Relaxed structures from a DFT study of the L12 Al3Sc(111) / 7 atomic planes of N-terminated rock-salt TaN(111) / L12 Al3Sc(111) junction

They can include metastable forms and reference structures, such as a clean host or a free molecule. Learned potentials proposed many of the starting structures, and made any amorphous part.

The stack (Al114N52Sc38Ta39), relaxed in r2SCAN under constraints:
243
Lattice="11.4422 0 0 -5.7211 9.9092 0 0 0 43" pbc="T T F"
Al 1.536 1.704 6.5
Sc 4.396 1.704 6.5
Al 7.257 1.704 6.5
Sc 10.117 1.704 6.5
Al 0.105 4.182 6.5
Al 2.966 4.182 6.5
Al 5.826 4.182 6.5
Al 8.687 4.182 6.5
Al -1.325 6.659 6.5
Sc 1.536 6.659 6.5
Al 4.396 6.659 6.5
Sc 7.257 6.659 6.5
Al -2.755 9.136 6.5
Al 0.105 9.136 6.5
Al 2.966 9.136 6.5
Al 5.826 9.136 6.5
Sc 1.536 0.053 8.868
Al 4.396 0.053 8.868
Sc 7.257 0.053 8.868
Al 10.117 0.053 8.868
Al 0.105 2.53 8.868
Al 2.966 2.53 8.868
Al 5.826 2.53 8.868
Al 8.687 2.53 8.868
Sc -1.325 5.008 8.868
Al 1.536 5.008 8.868
Sc 4.396 5.008 8.868
Al 7.257 5.008 8.868
Al -2.755 7.485 8.868
Al 0.105 7.485 8.868
Al 2.966 7.485 8.868
Al 5.826 7.485 8.868
Al 5.832 0.889 11.226
Al -1.329 3.325 11.242
Al 4.385 3.385 11.228
Sc 7.236 3.374 11.224
Al -2.737 5.834 11.222
Al 2.95 5.837 11.225
Al 5.826 5.84 11.215
Al -4.175 8.326 11.231
Al 0.11 0.862 11.289
Al 2.949 0.867 11.261
Al 8.68 0.87 11.278
Sc 1.526 3.349 11.302
Al 0.082 5.822 11.254
Al 1.531 8.33 11.267
Sc 4.384 8.316 11.265
Sc -1.309 8.313 11.358
Al 8.735 4.17 13.495
Al 4.442 6.634 13.535
Al 7.305 1.746 13.553
Sc 4.423 1.778 13.566
Sc 1.506 6.626 13.597
Sc 7.318 6.653 13.583
Al 5.856 9.077 13.588
Al 1.547 1.661 13.686
Al 0.022 4.091 13.732
Al 2.929 4.2 13.665
Al 5.912 4.187 13.746
Al -2.753 9.139 13.709
Sc 10.133 1.598 13.751
Al -1.331 6.631 13.828
Al 2.982 9.048 13.84
Al 0.144 9.247 13.783
Al 4.249 3.45 15.826
Al 1.277 4.903 15.825
Al 5.876 6.001 15.803
Al 4.158 0.478 15.917
Al 3.194 6.849 15.856
Al 0.214 7.608 15.852
Al 9.732 0.05 16.198
Al 0.123 2.308 16.183
Al -2.898 6.846 16.182
Sc -4.339 9.646 16.193
Sc 6.784 1.204 16.3
Sc 8.918 3.616 16.354
N 1.595 1.592 17.376
N 8.193 0.099 17.524
N 7.191 3.023 17.451
N -2.233 5.416 17.47
N -3.103 8.248 17.531
N 5.292 9.206 17.487
N 5.048 0.74 17.602
N 1 4.576 17.644
N -1.185 2.45 17.66
N 4.015 3.672 17.665
N 6.288 6.129 17.657
N 3.096 6.925 17.73
N 0.099 7.647 17.686
Ta 4.485 5.564 18.304
Ta 3.115 0.314 18.535
Ta 5.556 2.565 18.712
Ta 2.262 3.038 18.688
Ta 1.277 6.317 18.71
Ta 6.594 8.022 18.688
Ta 0.072 1.028 18.838
Ta 8.472 1.782 18.783
Ta -0.826 4.316 18.77
Ta 7.496 4.744 18.809
Ta -1.651 6.994 18.774
Ta 3.646 8.724 18.839
Ta 0.588 9.419 18.855
N 5.552 4.386 19.857
N 4.961 7.171 19.872
N -1.393 8.883 19.886
N 3.748 1.983 19.998
N 0.476 2.973 19.986
N 8.976 3.539 20.048
N 2.742 5.076 19.957
N -3.547 6.657 19.956
N 1.859 8.047 19.981
N -4.234 9.551 19.965
N 9.849 0.747 20.077
N 6.724 1.364 20.074
N -0.175 5.954 20.152
Ta 1.813 1.478 20.954
Ta -2.053 5.438 21.038
Ta 8.123 0.016 21.063
Ta 5.269 9.089 21.097
Ta 5.023 0.596 21.239
Ta 7.077 3.238 21.185
Ta 6.269 5.893 21.168
Ta 3.255 6.991 21.188
Ta 0.087 7.852 21.23
Ta 4.007 3.868 21.295
Ta 1.091 4.589 21.37
Ta -2.975 8.333 21.387
Ta -1.096 2.385 21.465
N 6.596 7.781 22.269
N 3.163 0.321 22.387
N 0.206 0.882 22.43
N 8.396 1.872 22.415
N 5.384 2.458 22.361
N 2.317 3.101 22.354
N 4.497 5.757 22.423
N 1.442 6.48 22.444
N -0.859 4.222 22.497
N 7.781 4.872 22.52
N -1.489 7.081 22.493
N 3.68 8.798 22.511
N 0.813 9.453 22.472
Ta 5.787 4.349 23.54
Ta 3.648 2.091 23.635
Ta 0.635 2.857 23.588
Ta 2.804 5.021 23.584
Ta -3.387 6.759 23.633
Ta -1.059 8.999 23.627
Ta -4.208 9.456 23.637
Ta 6.653 1.261 23.737
Ta 5.141 7.43 23.722
Ta 1.984 8.142 23.718
Ta 9.843 0.795 23.755
Ta -0.213 5.753 23.78
Ta 9.017 3.516 23.907
N 6.297 6.104 24.726
N 3.27 6.88 24.699
N 0.264 7.66 24.749
N 8.07 0.086 24.823
N 1.897 1.403 24.763
N 7.079 3.131 24.805
N 5.416 9.181 24.779
N 4.934 0.84 24.931
N 3.94 3.761 24.912
N 1.109 4.58 24.931
N -1.948 5.508 24.891
N -2.8 8.33 24.942
N -0.883 2.253 25.037
Sc 3.233 0.195 26.067
Sc 5.354 2.64 26.104
Al 0.591 1.553 26.233
Al 2.383 3.871 26.248
Sc -0.714 4.103 26.25
Al -2.273 6.85 26.291
Al 7.909 3.583 26.513
Al 3.335 6.668 26.549
Al 7.963 0.686 26.582
Al 6.277 6.177 26.574
Al 0.364 7.615 26.588
Al 5.094 8.851 26.579
Al 3.416 4.754 28.6
Al -3.74 7.227 28.616
Al 0.462 9.672 28.585
Al -0.884 2.267 28.735
Sc 1.96 2.313 28.675
Al 6.229 4.585 28.659
Al -2.298 4.703 28.716
Al -5.088 9.739 28.662
Al 3.461 9.653 28.736
Sc 7.681 2.168 28.849
Al 0.531 4.762 28.813
Sc -0.946 7.192 28.846
Al 1.96 7.239 28.76
Sc 4.884 7.197 28.816
Al 4.791 2.194 28.861
Al -2.35 9.674 28.927
Sc 10.584 0.588 31.104
Al 0.555 3.076 31.124
Al 3.421 3.068 31.138
Sc 2 5.547 31.112
Al 4.851 5.519 31.149
Sc 7.698 5.533 31.055
Al 1.993 0.609 31.167
Sc 4.874 0.567 31.182
Al 7.723 0.556 31.174
Al 6.272 3.05 31.185
Al 9.163 3.069 31.15
Al -0.875 5.521 31.177
Al -2.315 8.018 31.196
Al 0.57 8.018 31.166
Al 3.437 8.017 31.17
Al 6.302 8.026 31.156
Al 0.56 1.409 33.537
Al 3.421 1.409 33.537
Al 6.281 1.409 33.537
Al 9.142 1.409 33.537
Sc -0.87 3.886 33.537
Al 1.99 3.886 33.537
Sc 4.851 3.886 33.537
Al 7.711 3.886 33.537
Al -2.3 6.363 33.537
Al 0.56 6.363 33.537
Al 3.421 6.363 33.537
Al 6.281 6.363 33.537
Sc -3.731 8.841 33.537
Al -0.87 8.841 33.537
Sc 1.99 8.841 33.537
Al 4.851 8.841 33.537
Al -0.87 2.234 35.905
Sc 1.99 2.234 35.905
Al 4.851 2.234 35.905
Sc 7.712 2.234 35.905
Al -2.3 4.712 35.905
Al 0.56 4.712 35.905
Al 3.421 4.712 35.905
Al 6.281 4.712 35.905
Al -3.731 7.189 35.905
Sc -0.87 7.189 35.905
Al 1.99 7.189 35.905
Sc 4.851 7.189 35.905
Al -5.161 9.666 35.905
Al -2.3 9.666 35.905
Al 0.56 9.666 35.905
Al 3.421 9.666 35.905

The stack (Al114N52Sc38Ta39), relaxed in r2SCAN under constraints:
243
Lattice="11.4422 0 0 -5.7211 9.9092 0 0 0 43" pbc="T T F"
Al 1.536 1.704 6.5
Sc 4.396 1.704 6.5
Al 7.257 1.704 6.5
Sc 10.117 1.704 6.5
Al 0.105 4.182 6.5
Al 2.966 4.182 6.5
Al 5.826 4.182 6.5
Al 8.687 4.182 6.5
Al -1.325 6.659 6.5
Sc 1.536 6.659 6.5
Al 4.396 6.659 6.5
Sc 7.257 6.659 6.5
Al -2.755 9.136 6.5
Al 0.105 9.136 6.5
Al 2.966 9.136 6.5
Al 5.826 9.136 6.5
Sc 1.536 0.053 8.868
Al 4.396 0.053 8.868
Sc 7.257 0.053 8.868
Al 10.117 0.053 8.868
Al 0.105 2.53 8.868
Al 2.966 2.53 8.868
Al 5.826 2.53 8.868
Al 8.687 2.53 8.868
Sc -1.325 5.008 8.868
Al 1.536 5.008 8.868
Sc 4.396 5.008 8.868
Al 7.257 5.008 8.868
Al -2.755 7.485 8.868
Al 0.105 7.485 8.868
Al 2.966 7.485 8.868
Al 5.826 7.485 8.868
Al 5.834 0.89 11.221
Al -1.327 3.331 11.238
Al 4.385 3.384 11.234
Sc 7.234 3.374 11.221
Al -2.74 5.831 11.206
Al 0.085 5.822 11.249
Al 2.949 5.832 11.235
Al 5.815 5.831 11.237
Al -4.182 8.329 11.227
Al 0.11 0.863 11.281
Al 2.944 0.871 11.257
Al 8.687 0.871 11.266
Sc 1.524 3.352 11.302
Al 1.535 8.33 11.258
Sc 4.385 8.303 11.293
Sc -1.312 8.315 11.351
Al 7.314 1.745 13.533
Al 8.735 4.175 13.478
Sc 4.424 1.769 13.562
Al 4.426 6.611 13.639
Sc 1.504 6.651 13.59
Sc 7.333 6.656 13.552
Al 5.856 9.085 13.592
Sc 10.146 1.626 13.731
Al 1.548 1.671 13.669
Al 0.032 4.109 13.743
Al 2.932 4.196 13.676
Al -2.761 9.145 13.694
Al 0.157 9.261 13.745
Al 5.919 4.176 13.821
Al -1.316 6.622 13.791
Al 2.974 9.096 13.815
Al 4.129 3.232 15.845
Al 1.304 4.986 15.821
Al 6.025 6.242 15.798
Al 0.108 7.67 15.832
Al 4.2 0.336 15.897
Al 3.056 7.171 15.855
Al -2.787 7.003 16.117
Al 9.715 0.097 16.18
Al 0.082 2.38 16.172
Sc -4.351 9.738 16.173
Sc 6.755 1.308 16.279
Sc 8.892 3.731 16.343
N 1.572 1.679 17.346
N 7.177 3.128 17.429
N 8.182 0.167 17.495
N -2.254 5.519 17.46
N -3.121 8.337 17.522
N 5.279 9.279 17.478
N 5.026 0.812 17.586
N -1.218 2.551 17.644
N 4.036 3.845 17.605
N 0.976 4.661 17.622
N 6.127 6.175 17.635
N 3.123 6.935 17.704
N 0.089 7.745 17.682
Ta 3.079 0.419 18.533
Ta 4.437 5.65 18.634
Ta 6.583 8.103 18.642
Ta 5.533 2.633 18.659
Ta 2.253 3.133 18.661
Ta 1.234 6.413 18.67
Ta 0.054 1.123 18.823
Ta 8.414 1.856 18.763
Ta -0.845 4.407 18.753
Ta 7.448 4.852 18.781
Ta -1.678 7.079 18.778
Ta 3.635 8.764 18.821
Ta 0.63 9.539 18.818
N 5.575 4.368 19.927
N -3.58 6.751 19.92
N 5.003 7.298 19.93
N -1.374 8.987 19.883
N -4.264 9.625 19.948
N 9.812 0.826 20.038
N 3.73 2.079 19.986
N 0.454 3.058 19.961
N 8.943 3.631 20.019
N 2.699 5.147 19.963
N 1.835 8.119 19.955
N 6.67 1.474 20.088
N -0.19 6.035 20.144
Ta 1.787 1.566 20.919
Ta 8.081 0.109 21.031
Ta -2.08 5.532 21.031
Ta 5.226 9.166 21.076
Ta 7.073 3.337 21.201
Ta 6.292 5.972 21.191
Ta 3.223 7.074 21.182
Ta 0.077 7.925 21.223
Ta 4.997 0.693 21.251
Ta 3.972 3.943 21.325
Ta -1.128 2.462 21.441
Ta 1.08 4.659 21.353
Ta -3 8.399 21.366
N 6.571 7.873 22.268
N 3.135 0.392 22.369
N 0.186 0.966 22.411
N 8.368 1.942 22.409
N 5.353 2.554 22.382
N 2.287 3.164 22.354
N 4.482 5.831 22.406
N 1.432 6.56 22.446
N -0.874 4.295 22.472
N 7.795 4.953 22.53
N -1.495 7.17 22.489
N 3.635 8.875 22.489
N 0.791 9.527 22.461
Ta 5.79 4.445 23.538
Ta 3.602 2.15 23.649
Ta 0.604 2.931 23.579
Ta 2.788 5.09 23.582
Ta -3.4 6.834 23.629
Ta -1.08 9.086 23.621
Ta -4.216 9.535 23.627
Ta 9.826 0.874 23.727
Ta 6.627 1.326 23.73
Ta 5.105 7.499 23.704
Ta 1.949 8.239 23.74
Ta -0.234 5.819 23.759
Ta 8.994 3.596 23.894
N 6.284 6.197 24.724
N 3.248 6.959 24.688
N 0.243 7.736 24.744
N 8.052 0.159 24.821
N 1.867 1.48 24.764
N 7.063 3.2 24.802
N 5.399 9.252 24.753
N 4.91 0.916 24.934
N 3.923 3.834 24.904
N 1.089 4.649 24.92
N -1.961 5.583 24.883
N -2.818 8.408 24.935
N -0.91 2.328 25.025
Sc 3.208 0.263 26.073
Sc 5.334 2.717 26.099
Al 0.561 1.629 26.233
Al 2.36 3.951 26.246
Sc -0.732 4.179 26.243
Al -2.289 6.924 26.286
Al 7.891 3.66 26.508
Al 3.316 6.75 26.542
Al 7.963 0.774 26.577
Al 6.262 6.266 26.571
Al 0.349 7.681 26.584
Al 5.076 8.937 26.561
Al 3.401 4.836 28.595
Al -3.755 7.311 28.61
Al -5.104 9.821 28.649
Al 0.446 9.754 28.576
Al -0.9 2.35 28.729
Sc 1.944 2.396 28.67
Al 6.213 4.668 28.651
Al -2.315 4.786 28.708
Al 3.446 9.733 28.729
Sc 7.665 2.249 28.844
Al 0.515 4.846 28.805
Sc -0.962 7.276 28.841
Al 1.945 7.323 28.755
Sc 4.867 7.28 28.809
Al 4.775 2.277 28.857
Al -2.366 9.758 28.926
Sc 7.682 5.616 31.049
Sc 10.569 0.67 31.096
Al 0.539 3.16 31.118
Al 3.405 3.151 31.133
Al 9.148 3.152 31.145
Sc 1.985 5.63 31.106
Al 4.836 5.602 31.143
Al 6.287 8.109 31.149
Sc 4.859 0.649 31.177
Al 7.708 0.638 31.169
Al 1.977 0.692 31.163
Al 6.256 3.133 31.179
Al -0.89 5.603 31.17
Al -2.331 8.1 31.192
Al 0.555 8.101 31.161
Al 3.422 8.1 31.164
Al 0.545 1.492 33.531
Al 3.405 1.492 33.531
Al 6.266 1.492 33.531
Al 9.126 1.492 33.531
Sc -0.886 3.969 33.531
Al 1.975 3.969 33.531
Sc 4.836 3.969 33.531
Al 7.696 3.969 33.531
Al -2.316 6.447 33.531
Al 0.545 6.447 33.531
Al 3.405 6.447 33.531
Al 6.266 6.447 33.531
Sc -3.746 8.924 33.531
Al -0.886 8.924 33.531
Sc 1.975 8.924 33.531
Al 4.836 8.924 33.531
Al -0.886 2.318 35.899
Sc 1.975 2.318 35.899
Al 4.836 2.318 35.899
Sc 7.696 2.318 35.899
Al -2.316 4.795 35.899
Al 0.545 4.795 35.899
Al 3.405 4.795 35.899
Al 6.266 4.795 35.899
Al -3.746 7.272 35.899
Sc -0.886 7.272 35.899
Al 1.975 7.272 35.899
Sc 4.836 7.272 35.899
Al -5.176 9.75 35.899
Al -2.316 9.75 35.899
Al 0.545 9.75 35.899
Al 3.405 9.75 35.899

The stack (Al114N52Sc38Ta39), relaxed in r2SCAN under constraints:
243
Lattice="11.4422 0 0 -5.7211 9.9092 0 0 0 43" pbc="T T F"
Al 1.543 1.575 6.5
Sc 4.403 1.575 6.5
Al 7.264 1.575 6.5
Sc 10.124 1.575 6.5
Al 0.113 4.053 6.5
Al 2.973 4.053 6.5
Al 5.834 4.053 6.5
Al 8.694 4.053 6.5
Al -1.318 6.53 6.5
Sc 1.543 6.53 6.5
Al 4.403 6.53 6.5
Sc 7.264 6.53 6.5
Al -2.748 9.007 6.5
Al 0.113 9.007 6.5
Al 2.973 9.007 6.5
Al 5.834 9.007 6.5
Al 0.113 2.401 8.868
Al 2.973 2.401 8.868
Al 5.834 2.401 8.868
Al 8.694 2.401 8.868
Sc -1.318 4.878 8.868
Al 1.543 4.878 8.868
Sc 4.403 4.878 8.868
Al 7.264 4.878 8.868
Al -2.748 7.356 8.868
Al 0.113 7.356 8.868
Al 2.973 7.356 8.868
Al 5.834 7.356 8.868
Sc -4.178 9.833 8.868
Al -1.318 9.833 8.868
Sc 1.543 9.833 8.868
Al 4.403 9.833 8.868
Al 5.83 0.767 11.235
Al -1.316 3.206 11.224
Sc 7.247 3.243 11.187
Al -2.728 5.702 11.203
Al 2.962 5.698 11.242
Al 5.825 5.691 11.244
Al -4.176 8.196 11.235
Al 0.116 0.735 11.273
Al 2.956 0.745 11.262
Al 8.693 0.743 11.253
Sc 1.539 3.228 11.315
Al 4.395 3.248 11.26
Al 0.096 5.695 11.25
Sc -1.304 8.186 11.343
Al 1.545 8.201 11.256
Sc 4.392 8.169 11.301
Al 8.722 4.037 13.437
Al 7.29 1.638 13.508
Al 1.533 1.544 13.65
Sc 4.383 1.612 13.616
Sc 1.525 6.534 13.588
Sc 7.339 6.513 13.557
Al 5.85 8.95 13.605
Sc 10.145 1.515 13.702
Al 0.033 4.007 13.717
Al 4.435 6.468 13.652
Al -2.761 9.002 13.679
Al 0.179 9.133 13.735
Al 5.897 4.027 13.815
Al 2.972 4.059 13.783
Al -1.302 6.476 13.778
Al 2.976 8.994 13.802
Al 1.265 4.906 15.825
Al 6.04 6.274 15.821
Al 3.063 7.104 15.85
Al 0.125 7.556 15.848
Al 4.322 0.046 15.925
Al 0.105 2.359 16.094
Al 3.252 2.615 16.12
Al -2.728 6.989 16.093
Sc -4.294 9.698 16.095
Al 9.782 0.034 16.159
Sc 6.786 1.308 16.256
Sc 8.924 3.753 16.268
N 1.803 1.788 17.282
N 8.202 0.136 17.404
N 7.239 3.074 17.386
N 3.99 3.745 17.502
N -2.223 5.504 17.454
N -3.085 8.315 17.518
N 5.342 9.278 17.491
N 5.089 0.745 17.561
N -1.152 2.56 17.595
N 6.108 6.165 17.648
N 0.949 4.706 17.661
N 3.16 6.928 17.699
N 0.14 7.73 17.716
Ta 3.037 0.33 18.627
Ta 5.543 2.646 18.639
Ta 4.421 5.415 18.56
Ta 6.63 8.117 18.632
Ta 0.313 1.142 18.716
Ta -0.878 4.364 18.728
Ta 7.404 4.785 18.665
Ta 1.378 6.417 18.706
Ta 0.759 9.515 18.684
Ta 8.526 1.816 18.765
Ta 2.269 3.398 18.824
Ta -1.66 7.072 18.805
Ta 3.546 8.79 18.804
N 9.968 0.787 19.89
N 3.772 1.959 19.891
N -3.642 6.64 19.859
N 4.944 7.398 19.936
N -1.281 8.997 19.933
N 6.661 1.257 20.004
N 0.387 2.961 19.998
N 8.931 3.7 19.979
N 5.64 4.448 19.998
N 2.766 5.319 19.959
N -4.313 9.564 20.04
N -0.181 5.912 20.095
N 1.841 8.164 20.069
Ta 1.828 1.529 20.962
Ta 7.088 3.144 20.988
Ta 8.209 0.115 21.144
Ta 3.827 3.783 21.068
Ta -2.081 5.596 21.091
Ta 5.176 9.248 21.147
Ta 1.169 4.57 21.222
Ta -0.002 7.753 21.156
Ta 6.217 6.189 21.288
Ta 3.278 7.065 21.33
Ta -2.978 8.23 21.267
Ta 4.917 0.778 21.399
Ta -1.229 2.363 21.424
N 4.422 5.536 22.318
N 6.595 8.001 22.321
N 3.073 0.203 22.393
N 0.199 0.998 22.426
N 8.273 1.905 22.423
N 5.362 2.692 22.364
N 2.273 3.101 22.426
N -0.837 4.241 22.376
N 7.628 4.844 22.416
N 1.404 6.452 22.421
N 0.715 9.431 22.364
N -1.471 7.172 22.56
N 3.663 8.896 22.578
Ta 3.618 2.033 23.621
Ta 0.521 2.912 23.59
Ta 5.736 4.444 23.631
Ta 2.757 5.032 23.576
Ta -3.404 6.749 23.568
Ta 4.937 7.365 23.566
Ta 9.785 0.801 23.738
Ta 6.548 1.254 23.7
Ta 1.964 8.199 23.679
Ta -1.085 9.05 23.692
Ta -4.254 9.491 23.711
Ta 9.012 3.509 23.808
Ta -0.253 5.744 23.753
N 6.267 6.13 24.697
N 3.184 6.869 24.706
N 0.234 7.676 24.717
N 5.404 9.186 24.735
N 8.018 0.11 24.802
N 1.844 1.397 24.769
N 7.02 3.168 24.767
N 3.932 3.799 24.884
N 1.087 4.602 24.926
N -1.984 5.509 24.852
N -2.864 8.338 24.928
N 4.891 0.838 24.994
N -0.935 2.271 25.052
Sc 3.201 0.186 26.118
Sc 5.307 2.654 26.096
Al 0.552 1.588 26.229
Al 2.361 3.871 26.23
Sc -0.743 4.125 26.227
Al -2.327 6.846 26.269
Al 7.904 0.745 26.54
Al 7.857 3.631 26.456
Al 6.248 6.23 26.546
Al 3.301 6.684 26.547
Al 5.076 8.855 26.524
Al 0.311 7.631 26.551
Al 6.189 4.63 28.627
Al 3.374 4.791 28.585
Al -3.781 7.276 28.593
Al 0.417 9.715 28.563
Al -5.135 9.782 28.624
Al -0.922 2.314 28.723
Sc 1.921 2.351 28.661
Al -2.341 4.745 28.675
Al 1.916 7.281 28.737
Al 3.423 9.697 28.691
Sc 7.645 2.213 28.813
Al 0.494 4.804 28.795
Sc -0.986 7.234 28.816
Sc 4.842 7.239 28.789
Al 4.753 2.235 28.856
Al -2.391 9.714 28.941
Sc 7.659 5.575 31.029
Al 7.684 0.597 31.145
Sc 10.544 0.627 31.079
Al 0.515 3.118 31.106
Al 3.38 3.111 31.123
Al 9.123 3.109 31.124
Sc 1.96 5.589 31.092
Al 4.811 5.561 31.125
Al 0.531 8.06 31.141
Al 3.396 8.06 31.142
Al 6.263 8.068 31.131
Sc 4.836 0.609 31.172
Al 1.95 0.651 31.154
Al 6.235 3.091 31.161
Al -0.915 5.563 31.152
Al -2.353 8.056 31.179
Al 0.52 1.451 33.515
Al 3.38 1.451 33.515
Al 6.241 1.451 33.515
Al 9.101 1.451 33.515
Sc -0.911 3.928 33.515
Al 1.95 3.928 33.515
Sc 4.811 3.928 33.515
Al 7.671 3.928 33.515
Al -2.341 6.406 33.515
Al 0.52 6.406 33.515
Al 3.38 6.406 33.515
Al 6.241 6.406 33.515
Sc -3.771 8.883 33.515
Al -0.911 8.883 33.515
Sc 1.95 8.883 33.515
Al 4.811 8.883 33.515
Al -0.911 2.277 35.883
Sc 1.95 2.277 35.883
Al 4.811 2.277 35.883
Sc 7.671 2.277 35.883
Al -2.341 4.754 35.883
Al 0.52 4.754 35.883
Al 3.38 4.754 35.883
Al 6.241 4.754 35.883
Al -3.771 7.231 35.883
Sc -0.911 7.231 35.883
Al 1.95 7.231 35.883
Sc 4.811 7.231 35.883
Al -5.201 9.709 35.883
Al -2.341 9.709 35.883
Al 0.52 9.709 35.883
Al 3.38 9.709 35.883
